Relaxed structures from a DFT study of interstitial H near the interface of Si4O5N2 on Si(001)

They can include metastable forms and reference structures, such as a clean host or a free molecule. Learned potentials proposed many of the starting structures, and made any amorphous part.

A periodic cell (H7N22O54Si154, charge -1), relaxed in r2SCAN:
237
Lattice="11.5491 0 0 0 11.5491 0 -0.5436 -0.5228 28.8671" pbc="T T T"
O 10.793 7.271 0.211
O 3.324 11.341 0.318
O 0.436 11.386 0.264
Si 10.34 11.415 0.505
Si 9.297 3.816 0.559
O 5.161 6.041 0.581
Si 4.51 7.524 0.632
Si 4.964 11.251 0.63
Si 2.19 3.563 0.668
Si 5.187 3.292 0.828
Si 2.215 7.581 0.973
Si 9.206 7.454 1.089
Si 1.866 11.36 1.112
Si 9.558 1.772 1.799
H 7.817 7.646 1.893
O 5.325 8.061 1.927
Si 9.625 9.59 1.922
Si 5.503 5.254 2.023
Si 1.802 5.532 2.027
Si 5.497 1.462 2.133
Si 1.843 1.827 2.242
Si 9.431 5.471 2.2
Si 5.533 9.654 2.293
Si 1.847 9.424 2.365
Si 7.592 1.703 3.267
Si 7.663 9.601 3.317
Si 11.349 1.857 3.407
Si 11.417 5.548 3.42
Si 7.444 5.587 3.384
Si 3.675 5.575 3.494
Si 11.369 9.468 3.495
Si 3.707 1.732 3.631
Si 3.699 9.596 3.752
Si 7.493 3.642 4.722
Si 7.53 7.594 4.672
Si 11.367 7.503 4.793
Si 7.572 11.432 4.78
Si 11.367 11.446 4.78
Si 3.706 3.698 4.907
Si 11.384 3.701 4.857
Si 3.715 7.527 4.868
Si 3.635 -0.082 5.067
Si 9.419 7.527 6.126
Si 1.752 3.681 6.231
Si 5.651 3.663 6.211
Si 9.412 3.692 6.152
Si 1.745 7.535 6.173
Si 5.67 7.55 6.163
Si 5.667 11.422 6.211
Si 9.464 11.432 6.169
Si 1.66 -0.104 6.261
Si 5.657 5.624 7.539
Si 9.43 5.623 7.528
Si 1.715 9.474 7.528
Si 5.627 9.474 7.537
Si 9.452 9.474 7.497
Si 1.729 1.786 7.619
Si 5.628 1.759 7.589
Si 9.456 1.782 7.554
Si 1.752 5.63 7.569
Si 3.687 1.749 8.922
Si 7.542 1.757 8.935
Si 3.707 5.63 8.906
Si 7.542 5.628 8.938
Si 11.361 5.628 8.918
Si 3.658 9.491 8.86
Si 7.546 9.487 8.899
Si 11.362 9.484 8.895
Si 11.363 1.778 8.952
Si 3.666 7.593 10.246
Si -0.168 -0.163 10.305
Si 3.667 -0.174 10.279
Si 7.531 -0.163 10.312
Si -0.171 3.694 10.289
Si 3.691 3.676 10.256
Si 7.528 3.681 10.268
Si -0.169 7.585 10.264
Si 7.537 7.581 10.271
Si 9.441 3.644 11.614
Si 1.776 3.656 11.63
Si 5.604 3.685 11.624
Si 1.752 7.558 11.648
Si 9.468 7.605 11.623
Si 5.589 7.658 11.603
Si 1.77 -0.175 11.681
Si 5.572 -0.163 11.657
Si 9.462 -0.157 11.677
Si 9.485 5.613 12.839
Si 5.543 5.694 12.845
Si 5.568 1.756 13.013
Si 1.759 5.585 12.957
Si 1.752 1.753 13.054
Si 9.448 1.759 13.051
Si 1.807 9.459 13.076
Si 5.621 9.521 13.107
Si 9.454 9.493 13.071
Si 7.521 5.773 14.041
Si -0.21 5.436 14.247
Si 3.697 5.671 14.306
Si -0.179 1.706 14.437
Si 7.485 1.722 14.38
Si 3.678 1.81 14.434
Si -0.148 9.417 14.398
Si 3.717 9.457 14.525
Si 7.561 9.621 14.513
Si 7.333 3.856 15.286
Si -0.122 7.36 15.527
Si 7.535 7.546 15.591
Si 3.614 3.805 15.746
Si -0.183 -0.239 15.81
Si 3.737 -0.103 15.816
Si -0.26 3.609 15.834
Si 3.736 7.471 15.873
Si 7.624 -0.018 16.058
Si 9.069 3.853 16.75
Si 5.625 4.441 16.798
Si 9.491 7.078 16.777
Si 5.784 6.794 16.945
Si 1.687 6.875 16.929
Si 1.748 0.167 17.028
H 1.733 1.666 17.048
Si 1.705 4.366 17.068
Si 5.58 -0.045 17.312
N 9.291 5.421 17.414
Si 9.683 -0.047 17.48
O 8.304 2.755 17.785
O 1.369 7.838 18.232
O 5.36 10.104 18.207
O 6.041 3.949 18.347
N 5.65 1.337 18.436
N 9.778 7.626 18.417
O 10.24 1.107 18.543
O 6.287 6.968 18.503
O 9.479 10.225 18.463
Si 6.901 2.594 18.61
O 1.984 3.701 18.555
Si 9.702 5.998 18.951
Si 1.842 -0.064 19.365
Si 9.389 8.926 19.424
O 11.133 5.433 19.465
N 3.559 -0.113 19.617
O 3.414 8.658 19.562
Si 4.426 9.931 19.551
Si 1.805 8.364 19.691
Si 4.538 1.311 19.8
Si 7.137 7.052 19.886
Si 10.867 1.31 20.047
N 1.044 1.477 19.956
Si 1.921 3.03 20.035
N 7.798 8.657 20.01
O 7.4 2.316 20.115
N 8.484 5.914 20.123
N 1.184 9.98 20.06
N 3.481 2.514 20.578
O 1.357 7.092 20.682
O 7.557 -0.306 20.797
Si 0.44 5.693 20.828
O 10.371 9.014 20.767
O 5.412 9.698 20.809
O 10.609 -0.018 20.924
O 10.145 2.49 20.899
H 6.133 6.826 20.925
O 1.32 4.284 20.977
Si 7.017 9.738 21.066
Si 7.047 1.177 21.239
Si -0.1 10.179 21.194
N 5.367 1.148 21.352
Si 9.007 5.643 21.738
N 10.744 5.87 22.035
H 2.901 0.505 22.09
Si 3.876 1.599 22.084
O 8.617 4.147 22.214
Si 9.252 2.668 22.27
O 7.998 1.642 22.46
O 8.073 6.697 22.535
O 7.316 9.273 22.598
O 0.548 10.343 22.68
Si 7.214 7.817 23.315
O 5.621 7.447 23.354
O 10.175 2.449 23.565
O 3.936 2.04 23.65
Si 10.946 6.159 23.733
H 1.161 4.646 23.813
O 10.799 7.739 24.098
Si 1.006 10.872 24.177
H 7.056 4.379 24.301
N 0.838 5.453 24.331
O 3.209 8.102 24.343
O 2.514 -0.08 24.377
O 9.61 5.526 24.42
O 0.054 0.549 24.604
Si 4.692 7.52 24.684
Si 3.574 1.035 24.928
Si 10.501 1.671 24.946
N 7.823 7.749 24.906
N 7.082 4.952 25.133
N 0.869 9.48 25.153
O 4.574 6.025 25.341
Si 8.365 6.078 25.31
O 4.915 0.277 25.422
Si 10.895 8.742 25.382
O 9.787 9.914 25.438
O 9.226 0.927 25.612
Si 2.189 8.497 25.565
N 5.37 8.626 25.815
O 11.057 2.788 25.957
Si 1.312 5.548 25.996
Si 7.057 8.833 26.029
N 7.275 10.561 26.019
O 3.014 1.95 26.136
Si 5.71 5.142 26.139
O 1.797 7.072 26.227
Si 8.905 11.019 26.255
O 2.449 4.465 26.404
Si 5.939 -0.071 26.657
O 2.959 9.366 26.677
N 5.079 3.672 26.782
O 10.86 7.904 26.753
N 8.849 6.14 26.92
Si 3.387 3.289 27.02
N -0.026 5.257 27.042
Si 4.464 9.106 27.182
O 6.494 1.314 27.292
Si -0.407 3.608 27.349
O 6.266 6.046 27.366
Si 10.408 6.51 27.498
O 7.451 8.373 27.531
O 9.237 11.013 27.842
Si 6.065 2.762 27.93
Si 7.61 6.776 27.936
N 5.107 10.549 27.878
O 0.7 2.836 28.227
O 9.83 3.502 28.241
O 4.412 7.912 28.251
O 7.397 3.464 28.514
H 1.084 7.328 28.523
N 3.178 2.991 28.732

A periodic cell (H7N22O54Si154, net moment 1 μB), relaxed in r2SCAN:
237
Lattice="11.5491 0 0 0 11.5491 0 -0.5436 -0.5228 28.8671" pbc="T T T"
O 11.078 7.33 0.132
O 3.313 11.337 0.333
O 0.417 11.4 0.29
Si 9.273 3.873 0.535
H 7.485 6.871 0.476
Si 10.325 11.474 0.489
O 5.136 6.029 0.576
Si 4.954 11.249 0.627
Si 2.205 3.569 0.654
Si 4.562 7.54 0.675
Si 5.208 3.29 0.796
Si 2.275 7.605 1.021
Si 9.741 7.573 1.069
Si 1.857 11.378 1.126
Si 9.557 1.833 1.805
O 5.536 8.066 1.871
Si 5.489 5.242 2.015
Si 1.81 5.538 2.021
Si 9.621 9.677 1.996
Si 5.5 1.47 2.121
Si 1.852 1.848 2.243
Si 9.418 5.577 2.173
Si 5.551 9.665 2.289
Si 1.836 9.447 2.383
Si 7.592 1.731 3.26
Si 11.361 1.883 3.409
Si 7.425 5.634 3.377
Si 11.418 5.57 3.42
Si 7.642 9.656 3.381
Si 3.672 5.571 3.499
Si 3.718 1.742 3.629
Si 11.382 9.5 3.555
Si 3.707 9.587 3.745
Si 7.523 3.676 4.712
Si 7.519 7.618 4.698
Si 7.602 -0.058 4.812
Si 11.39 -0.06 4.81
Si 11.371 7.512 4.811
Si 3.717 3.702 4.915
Si 11.393 3.721 4.862
Si 3.713 7.526 4.87
Si 3.66 -0.081 5.056
Si 9.423 7.543 6.137
Si 5.678 -0.111 6.221
Si 9.49 -0.091 6.198
Si 1.764 3.698 6.238
Si 5.669 3.693 6.205
Si 9.428 3.715 6.161
Si 1.751 7.546 6.187
Si 5.657 7.569 6.179
Si 1.693 -0.086 6.272
Si 9.431 5.641 7.544
Si 1.722 9.489 7.537
Si 9.457 9.49 7.512
Si 1.744 1.805 7.628
Si 5.647 1.785 7.588
Si 9.465 1.808 7.574
Si 1.758 5.642 7.582
Si 5.664 5.641 7.551
Si 5.632 9.493 7.551
Si 3.703 1.771 8.927
Si 3.712 5.644 8.918
Si 11.366 5.641 8.93
Si 3.662 9.506 8.873
Si 7.55 9.499 8.913
Si 11.37 9.495 8.907
Si 7.549 1.772 8.95
Si 11.376 1.792 8.964
Si 7.545 5.641 8.954
Si -0.165 -0.151 10.316
Si 3.672 -0.157 10.286
Si 7.534 -0.15 10.325
Si -0.166 3.706 10.303
Si 3.699 3.691 10.27
Si 7.531 3.693 10.285
Si -0.164 7.596 10.277
Si 3.672 7.606 10.258
Si 7.542 7.592 10.286
Si 1.781 3.665 11.644
Si 5.608 3.694 11.641
Si 9.445 3.653 11.628
Si 9.472 7.614 11.637
Si 5.592 7.667 11.617
Si 1.774 -0.163 11.691
Si 5.574 -0.154 11.669
Si 9.465 -0.148 11.69
Si 1.757 7.566 11.66
Si 9.487 5.622 12.854
Si 5.544 5.703 12.86
Si 5.569 1.763 13.026
Si 1.761 5.594 12.971
Si 1.753 1.76 13.069
Si 9.448 1.766 13.066
Si 1.809 9.468 13.087
Si 5.621 9.529 13.12
Si 9.455 9.501 13.085
Si 7.522 5.779 14.056
Si -0.209 5.443 14.262
Si 3.698 5.675 14.32
Si 7.483 1.724 14.394
Si -0.147 9.422 14.411
Si -0.179 1.711 14.452
Si 3.68 1.812 14.451
Si 3.717 9.461 14.537
Si 7.56 9.627 14.526
Si 7.328 3.859 15.297
Si -0.124 7.365 15.545
Si 7.53 7.551 15.606
Si -0.184 -0.236 15.824
Si 3.737 -0.104 15.834
Si -0.264 3.614 15.848
Si 3.612 3.808 15.759
Si 3.734 7.474 15.885
Si 7.617 -0.017 16.074
Si 9.062 3.853 16.763
Si 5.623 4.444 16.813
Si 9.484 7.079 16.791
Si 1.686 6.875 16.944
Si 1.747 0.172 17.043
Si 5.778 6.799 16.962
H 1.733 1.67 17.057
Si 1.702 4.367 17.081
Si 5.576 -0.054 17.338
N 9.276 5.423 17.426
Si 9.675 -0.047 17.492
O 8.298 2.754 17.796
O 5.359 10.101 18.245
O 1.376 7.831 18.252
O 6.037 3.948 18.36
N 9.76 7.624 18.433
N 5.643 1.336 18.451
O 6.27 6.973 18.524
O 9.461 10.224 18.473
O 10.234 1.107 18.551
Si 6.895 2.592 18.625
O 1.977 3.703 18.567
Si 9.681 5.996 18.964
Si 1.838 -0.065 19.379
Si 9.372 8.927 19.438
O 11.112 5.427 19.474
N 3.554 -0.117 19.642
O 3.411 8.654 19.606
Si 4.426 9.926 19.592
Si 1.799 8.361 19.713
Si 4.531 1.31 19.814
Si 7.119 7.055 19.906
N 1.035 1.478 19.968
Si 1.913 3.029 20.047
N 7.787 8.654 20.037
Si 10.858 1.313 20.055
O 7.395 2.309 20.129
N 8.462 5.909 20.14
N 1.174 9.979 20.065
N 3.473 2.513 20.592
O 1.332 7.088 20.702
O 7.553 -0.312 20.831
Si 0.419 5.685 20.834
O 10.358 9.014 20.775
O 10.597 -0.016 20.931
O 10.13 2.494 20.906
O 5.412 9.693 20.854
O 1.313 4.287 20.988
H 6.128 6.824 20.957
Si 7.02 9.731 21.109
Si -0.114 10.179 21.193
Si 7.037 1.173 21.256
N 5.357 1.148 21.367
Si 8.99 5.634 21.747
N 10.721 5.841 22.046
H 2.887 0.505 22.103
Si 3.864 1.596 22.094
Si 9.241 2.662 22.278
O 8.607 4.146 22.258
O 7.984 1.644 22.477
O 8.1 6.686 22.596
O 7.359 9.268 22.64
O 0.536 10.341 22.677
O 5.643 7.481 23.36
Si 7.243 7.816 23.364
O 10.166 2.431 23.571
O 3.926 2.027 23.666
H 1.446 5.046 23.653
Si 10.922 6.168 23.731
O 10.737 7.776 23.973
Si 0.992 10.855 24.172
H 7.205 4.301 24.267
N 0.825 5.478 24.324
O 3.187 8.086 24.337
O 2.5 -0.104 24.383
O 0.029 0.515 24.623
O 9.659 5.564 24.574
Si 4.673 7.498 24.656
Si 3.559 1.011 24.928
Si 10.468 1.634 24.939
N 7.811 7.711 24.986
N 7.107 4.886 25.084
N 0.84 9.447 25.132
O 4.536 5.943 25.172
Si 10.851 8.731 25.283
O 4.904 0.256 25.427
Si 8.337 6.045 25.397
O 9.757 9.906 25.406
O 9.173 0.899 25.586
Si 2.165 8.48 25.559
N 5.334 8.573 25.836
O 11.007 2.727 25.985
Si 5.666 5.072 25.985
Si 1.321 5.538 25.973
O 2.985 1.914 26.143
Si 7.015 8.774 26.108
N 7.25 10.5 26.068
Si 8.876 10.992 26.237
O 1.812 7.057 26.258
O 2.447 4.451 26.39
O 10.782 7.826 26.614
Si 5.919 -0.098 26.662
N 5.066 3.627 26.716
O 2.922 9.377 26.661
Si 3.375 3.262 26.996
N -0.041 5.222 26.983
O 6.174 6.067 27.142
N 8.77 6.079 27.075
Si 4.416 9.093 27.177
O 6.494 1.285 27.293
Si -0.4 3.579 27.336
Si 10.404 6.465 27.41
O 7.367 8.31 27.64
O 9.239 11 27.825
Si 6.068 2.756 27.876
N 5.077 10.531 27.879
Si 7.416 6.696 27.985
O 0.726 2.831 28.209
O 9.877 3.538 28.293
O 4.354 7.906 28.252
O 7.41 3.478 28.431
H 1.268 7.34 28.517
N 3.193 2.988 28.72

A periodic cell (H7N22O54Si154, net moment 1 μB), relaxed in r2SCAN:
237
Lattice="11.5491 0 0 0 11.5491 0 -0.5436 -0.5228 28.8671" pbc="T T T"
O 10.874 7.306 0.138
O 0.425 11.336 0.265
O 3.318 11.316 0.307
Si 10.334 11.413 0.489
Si 9.3 3.826 0.562
O 5.16 6.023 0.582
Si 4.956 11.252 0.643
Si 2.204 3.556 0.694
Si 4.572 7.53 0.651
Si 5.186 3.281 0.838
Si 2.277 7.584 1.027
Si 9.462 7.456 1.053
Si 1.863 11.348 1.113
Si 9.578 1.775 1.793
O 5.57 8.076 1.815
Si 5.475 5.233 2.038
Si 1.801 5.522 2.038
Si 9.556 9.601 1.972
Si 5.495 1.454 2.136
Si 1.852 1.815 2.241
Si 9.388 5.493 2.228
Si 5.544 9.661 2.294
Si 1.827 9.426 2.383
Si 7.596 1.726 3.248
Si 11.363 1.852 3.407
Si 7.394 5.6 3.416
Si 11.41 5.559 3.434
Si 7.621 9.649 3.399
Si 3.66 5.56 3.513
Si 11.348 9.45 3.521
Si 3.71 1.718 3.638
Si 3.699 9.559 3.744
Si 7.499 3.645 4.738
Si 7.51 7.603 4.715
Si 7.595 -0.061 4.819
Si 11.357 7.495 4.826
Si 11.367 11.444 4.79
Si 3.704 3.682 4.92
Si 11.379 3.696 4.86
Si 3.704 7.51 4.887
Si 3.654 11.441 5.058
Si 9.483 -0.111 6.201
Si 1.748 3.681 6.239
Si 5.648 3.674 6.223
Si 9.417 3.697 6.167
Si 1.74 7.531 6.197
Si 9.412 7.528 6.152
Si 5.649 7.553 6.193
Si 5.67 11.424 6.227
Si 1.677 11.429 6.257
Si 9.427 5.623 7.546
Si 1.715 9.471 7.542
Si 9.448 9.476 7.516
Si 1.729 1.778 7.614
Si 5.631 1.766 7.596
Si 9.46 1.79 7.574
Si 1.747 5.623 7.582
Si 5.65 5.624 7.558
Si 5.626 9.48 7.556
Si 3.684 1.751 8.924
Si 7.542 1.758 8.947
Si 3.7 5.633 8.923
Si 11.36 5.627 8.934
Si 3.656 9.492 8.878
Si 7.544 9.489 8.918
Si 11.362 9.483 8.91
Si 11.369 1.777 8.962
Si 7.538 5.628 8.953
Si -0.172 -0.162 10.319
Si 3.664 -0.17 10.29
Si 7.528 -0.16 10.327
Si -0.167 3.692 10.302
Si 3.689 3.676 10.267
Si 7.526 3.68 10.281
Si -0.169 7.585 10.279
Si 3.665 7.593 10.265
Si 7.537 7.58 10.287
Si 9.442 3.643 11.623
Si 1.778 3.655 11.642
Si 5.603 3.684 11.634
Si 9.468 7.606 11.634
Si 5.589 7.657 11.615
Si 1.767 -0.171 11.691
Si 5.569 -0.16 11.667
Si 9.46 -0.154 11.689
Si 1.752 7.559 11.659
Si 9.485 5.613 12.848
Si 5.543 5.693 12.854
Si 5.566 1.757 13.022
Si 1.76 5.586 12.966
Si 1.753 1.753 13.067
Si 9.447 1.76 13.063
Si 1.807 9.462 13.082
Si 5.62 9.523 13.115
Si 9.452 9.494 13.081
Si 7.521 5.771 14.053
Si -0.209 5.437 14.256
Si 3.698 5.672 14.316
Si -0.179 1.71 14.448
Si 7.482 1.724 14.389
Si 3.68 1.811 14.446
Si -0.147 9.419 14.405
Si 3.716 9.459 14.532
Si 7.559 9.623 14.523
Si 7.329 3.855 15.298
Si -0.122 7.364 15.534
Si 7.528 7.547 15.6
Si -0.181 -0.237 15.816
Si 3.743 -0.102 15.826
Si -0.26 3.613 15.843
Si 3.615 3.806 15.756
Si 3.733 7.474 15.878
Si 7.627 -0.018 16.064
Si 9.07 3.854 16.756
Si 5.624 4.444 16.81
Si 9.488 7.083 16.774
Si 1.687 6.875 16.932
Si 1.752 0.174 17.03
Si 5.776 6.795 16.952
H 1.732 1.672 17.065
Si 1.706 4.372 17.069
Si 5.589 -0.047 17.32
N 9.281 5.427 17.42
Si 9.685 -0.041 17.479
O 8.312 2.763 17.805
O 1.372 7.837 18.242
O 5.371 10.108 18.232
O 6.041 3.952 18.364
N 9.777 7.629 18.424
O 10.243 1.113 18.549
N 5.661 1.336 18.451
O 6.266 6.976 18.522
O 9.486 10.236 18.477
Si 6.905 2.601 18.621
O 1.984 3.713 18.564
Si 9.699 6.003 18.947
Si 1.848 -0.06 19.363
Si 9.395 8.933 19.424
O 11.126 5.427 19.466
N 3.562 -0.111 19.637
O 3.417 8.66 19.588
Si 4.429 9.933 19.566
Si 1.807 8.367 19.695
Si 4.546 1.312 19.804
Si 7.133 7.065 19.883
Si 10.873 1.317 20.044
N 1.05 1.482 19.965
Si 1.927 3.032 20.034
N 7.804 8.663 20.018
O 7.402 2.329 20.134
N 8.48 5.924 20.131
N 1.186 9.984 20.065
N 3.488 2.519 20.584
O 1.351 7.093 20.692
O 7.565 -0.3 20.815
Si 0.448 5.689 20.812
O 10.369 9.022 20.779
O 5.416 9.698 20.831
O 10.612 -0.004 20.936
O 10.151 2.499 20.904
O 1.326 4.286 20.987
H 6.161 6.844 20.956
Si 7.022 9.747 21.062
Si 7.048 1.185 21.247
Si -0.101 10.188 21.186
N 5.37 1.148 21.366
Si 9.01 5.63 21.723
N 10.743 5.851 22.027
H 2.895 0.52 22.105
Si 3.878 1.607 22.082
O 8.623 4.15 22.246
Si 9.257 2.665 22.266
O 8.005 1.643 22.473
O 8.105 6.658 22.607
O 7.336 9.27 22.603
O 0.543 10.355 22.684
Si 7.232 7.82 23.301
O 5.647 7.437 23.381
O 10.183 2.463 23.57
O 3.946 2.046 23.657
H 1.256 4.73 23.725
Si 10.972 6.169 23.697
O 10.804 7.762 24.014
Si 1.014 10.889 24.163
N 0.866 5.466 24.3
O 2.524 -0.083 24.386
H 7.078 4.335 24.36
O 3.224 8.091 24.355
O 9.676 5.555 24.5
O 0.066 0.558 24.623
Si 4.708 7.523 24.696
Si 3.583 1.039 24.922
Si 10.506 1.677 24.938
N 7.846 7.757 24.92
N 0.865 9.486 25.143
N 7.108 4.944 25.169
Si 8.352 6.109 25.233
Si 10.882 8.768 25.287
O 4.918 0.276 25.434
O 4.597 6.03 25.368
O 9.776 9.936 25.377
O 9.223 0.944 25.608
Si 2.188 8.509 25.555
N 5.391 8.617 25.836
O 11.045 2.786 25.975
Si 1.353 5.548 25.952
Si 7.067 8.852 26.027
N 7.28 10.564 26.024
O 3.022 1.952 26.136
Si 5.712 5.137 26.162
O 1.763 7.089 26.22
Si 8.912 11.03 26.232
O 2.474 4.472 26.392
O 10.739 7.885 26.642
Si 5.935 -0.073 26.668
O 2.962 9.38 26.66
N 5.093 3.671 26.789
Si 3.397 3.283 27.022
N 0.006 5.249 27.003
N 8.836 6.038 26.959
H 8.756 5.037 27.19
Si 4.455 9.108 27.186
O 6.502 1.307 27.305
Si -0.376 3.599 27.357
O 6.289 6.041 27.401
Si 10.506 6.511 27.435
O 7.548 8.364 27.513
O 9.256 10.989 27.814
Si 6.071 2.754 27.943
N 5.117 10.534 27.888
Si 7.554 6.823 28.024
O 9.828 3.652 28.23
O 4.387 7.871 28.204
O 0.686 2.824 28.259
O 7.432 3.484 28.446
H 1.193 7.299 28.54
N 3.183 2.989 28.725

A periodic cell (H7N22O54Si154, net moment 1 μB), relaxed in r2SCAN:
237
Lattice="11.5491 0 0 0 11.5491 0 -0.5436 -0.5228 28.8671" pbc="T T T"
Si 9.423 3.637 0.133
O 10.897 7.208 0.16
O 0.41 11.393 0.304
O 3.308 11.354 0.328
Si 10.316 11.46 0.519
O 5.117 6.039 0.599
Si 4.95 11.267 0.63
Si 2.13 3.607 0.694
Si 4.563 7.558 0.663
Si 5.114 3.292 0.814
H 10.023 4.834 0.804
Si 9.474 7.48 1.013
Si 2.262 7.627 1.02
Si 1.855 11.391 1.131
Si 9.575 1.852 1.78
O 5.527 8.079 1.87
Si 9.573 9.616 1.948
Si 5.433 5.24 2.036
Si 5.474 1.48 2.134
Si 1.788 5.578 2.058
Si 1.845 1.861 2.258
Si 5.534 9.678 2.295
Si 1.822 9.461 2.389
Si 9.38 5.777 2.515
Si 7.587 1.768 3.233
Si 11.352 1.911 3.407
Si 7.626 9.667 3.381
Si 3.643 5.598 3.537
Si 7.318 5.629 3.47
Si 11.449 5.631 3.525
Si 11.342 9.49 3.522
Si 3.702 1.751 3.652
Si 3.692 9.598 3.753
Si 7.487 3.664 4.75
Si 7.475 7.643 4.728
Si 11.353 -0.058 4.78
Si 7.584 -0.034 4.795
Si 3.696 3.714 4.934
Si 11.38 3.731 4.887
Si 3.699 7.553 4.901
Si 11.374 7.566 4.871
Si 3.639 -0.073 5.069
Si 9.396 7.562 6.149
Si 5.664 -0.093 6.223
Si 9.467 -0.077 6.19
Si 5.639 3.698 6.235
Si 9.408 3.728 6.176
Si 1.75 7.587 6.232
Si 5.63 7.605 6.222
Si 1.658 -0.079 6.26
Si 1.747 3.71 6.26
Si 9.432 9.51 7.518
Si 1.721 1.807 7.63
Si 5.622 1.79 7.605
Si 9.448 1.816 7.578
Si 1.744 5.66 7.596
Si 5.645 5.658 7.566
Si 9.414 5.657 7.552
Si 1.711 9.524 7.566
Si 5.609 9.527 7.578
Si 3.678 1.773 8.936
Si 3.696 5.658 8.931
Si 11.35 5.655 8.937
Si 3.646 9.54 8.9
Si 7.534 9.519 8.925
Si 11.347 9.513 8.915
Si 7.533 1.781 8.954
Si 11.357 1.801 8.969
Si 7.53 5.655 8.961
Si -0.182 -0.138 10.325
Si 3.656 -0.137 10.312
Si 7.521 -0.135 10.335
Si -0.18 3.717 10.303
Si 3.682 3.699 10.271
Si 7.518 3.703 10.284
Si -0.18 7.611 10.281
Si 3.657 7.624 10.265
Si 7.528 7.607 10.29
Si 1.767 3.674 11.644
Si 5.596 3.702 11.637
Si 9.431 3.661 11.626
Si 9.458 7.625 11.64
Si 5.581 7.679 11.62
Si 1.756 -0.15 11.702
Si 5.565 -0.14 11.679
Si 9.451 -0.136 11.697
Si 1.743 7.579 11.663
Si 9.475 5.629 12.849
Si 5.535 5.71 12.854
Si 5.564 1.776 13.028
Si 1.75 5.602 12.968
Si 1.74 1.773 13.072
Si 9.438 1.778 13.067
Si 1.798 9.479 13.09
Si 5.614 9.539 13.122
Si 9.445 9.51 13.087
Si 7.511 5.784 14.053
Si -0.22 5.444 14.253
Si 3.692 5.68 14.312
Si 7.477 1.734 14.394
Si 3.674 1.823 14.443
Si -0.157 9.43 14.411
Si -0.19 1.718 14.451
Si 3.709 9.469 14.534
Si 7.553 9.635 14.527
Si 7.323 3.866 15.296
Si -0.132 7.368 15.531
Si 7.523 7.557 15.6
Si -0.191 -0.227 15.822
Si 3.737 -0.091 15.821
Si -0.27 3.618 15.844
Si 3.611 3.814 15.754
Si 3.731 7.479 15.873
Si 7.619 -0.007 16.07
Si 9.06 3.854 16.757
Si 5.62 4.449 16.812
Si 9.481 7.081 16.778
Si 1.684 6.867 16.917
Si 1.748 0.192 17.021
H 1.729 1.69 17.033
Si 5.772 6.803 16.954
Si 1.7 4.367 17.071
Si 5.578 -0.04 17.322
N 9.274 5.426 17.413
Si 9.674 -0.045 17.496
O 8.302 2.756 17.796
O 1.372 7.822 18.222
O 5.362 10.107 18.216
N 5.647 1.341 18.446
O 6.04 3.953 18.359
N 9.765 7.624 18.418
O 6.263 6.982 18.515
O 9.457 10.22 18.466
O 10.229 1.088 18.578
Si 6.898 2.598 18.623
O 1.982 3.707 18.558
Si 9.686 5.998 18.949
Si 1.843 -0.061 19.348
Si 9.377 8.922 19.425
O 11.115 5.427 19.46
N 3.557 -0.115 19.622
O 3.418 8.65 19.564
Si 4.425 9.928 19.557
Si 1.808 8.357 19.674
Si 4.535 1.311 19.807
Si 7.12 7.057 19.892
N 1.044 1.475 19.956
Si 1.914 3.029 20.036
N 7.792 8.655 20.025
N 1.178 9.973 20.003
Si 10.871 1.292 20.074
O 7.394 2.315 20.13
N 8.464 5.914 20.121
N 3.475 2.514 20.585
O 1.343 7.091 20.672
O 7.556 -0.308 20.82
Si 0.429 5.692 20.817
O 10.372 9.001 20.756
O 5.407 9.697 20.821
O 10.138 2.474 20.915
H 6.127 6.829 20.942
O 10.651 -0.03 20.979
O 1.308 4.284 20.978
Si 7.012 9.737 21.08
Si -0.075 10.142 21.168
Si 7.04 1.176 21.253
N 5.358 1.145 21.363
Si 8.99 5.636 21.727
N 10.723 5.863 22.023
H 2.883 0.505 22.092
Si 3.864 1.595 22.085
O 8.603 4.147 22.221
Si 9.24 2.667 22.275
O 7.99 1.641 22.478
O 8.078 6.684 22.563
O 7.311 9.266 22.616
O 0.651 10.192 22.625
Si 7.22 7.812 23.329
O 5.63 7.429 23.383
O 10.171 2.481 23.573
O 3.923 2.022 23.66
H 1.175 4.683 23.73
Si 10.927 6.159 23.71
O 10.767 7.742 24.064
Si 1.054 10.782 24.106
H 7.024 4.383 24.337
N 0.834 5.459 24.283
O 2.537 -0.134 24.387
O 0.035 0.438 24.38
O 3.214 8.081 24.368
O 9.62 5.527 24.465
Si 4.704 7.524 24.706
Si 3.582 1.002 24.923
Si 10.605 1.61 24.858
N 7.828 7.746 24.932
N 0.875 9.438 25.149
N 7.07 4.954 25.169
Si 8.355 6.073 25.325
O 4.94 0.269 25.419
O 4.574 6.045 25.4
Si 10.895 8.719 25.36
O 9.792 9.886 25.482
O 9.342 0.917 25.608
Si 2.183 8.451 25.584
O -0.114 2.629 25.81
N 5.384 8.645 25.827
Si 1.297 5.502 25.944
Si 7.071 8.848 26.044
N 7.3 10.578 26.04
O 3.033 1.901 26.153
Si 5.703 5.152 26.18
O 1.78 7.018 26.236
Si 8.938 11.035 26.259
O 2.42 4.414 26.359
Si 5.948 -0.065 26.664
O 10.865 7.836 26.713
O 2.944 9.326 26.7
N 5.057 3.679 26.795
Si 3.368 3.267 27
N -0.076 5.153 26.952
N 8.827 6.114 26.959
Si -0.408 3.464 27.165
Si 4.461 9.111 27.186
O 6.488 1.325 27.319
O 6.267 6.033 27.433
Si 10.425 6.435 27.418
O 9.633 3.042 27.56
O 7.457 8.377 27.558
O 9.23 -0.502 27.856
Si 6.032 2.772 27.94
N 5.097 10.559 27.883
Si 7.603 6.788 27.964
O 4.423 7.905 28.245
O 0.48 2.892 28.384
O 7.363 3.491 28.535
H 1.169 7.321 28.539
N 3.099 3 28.711
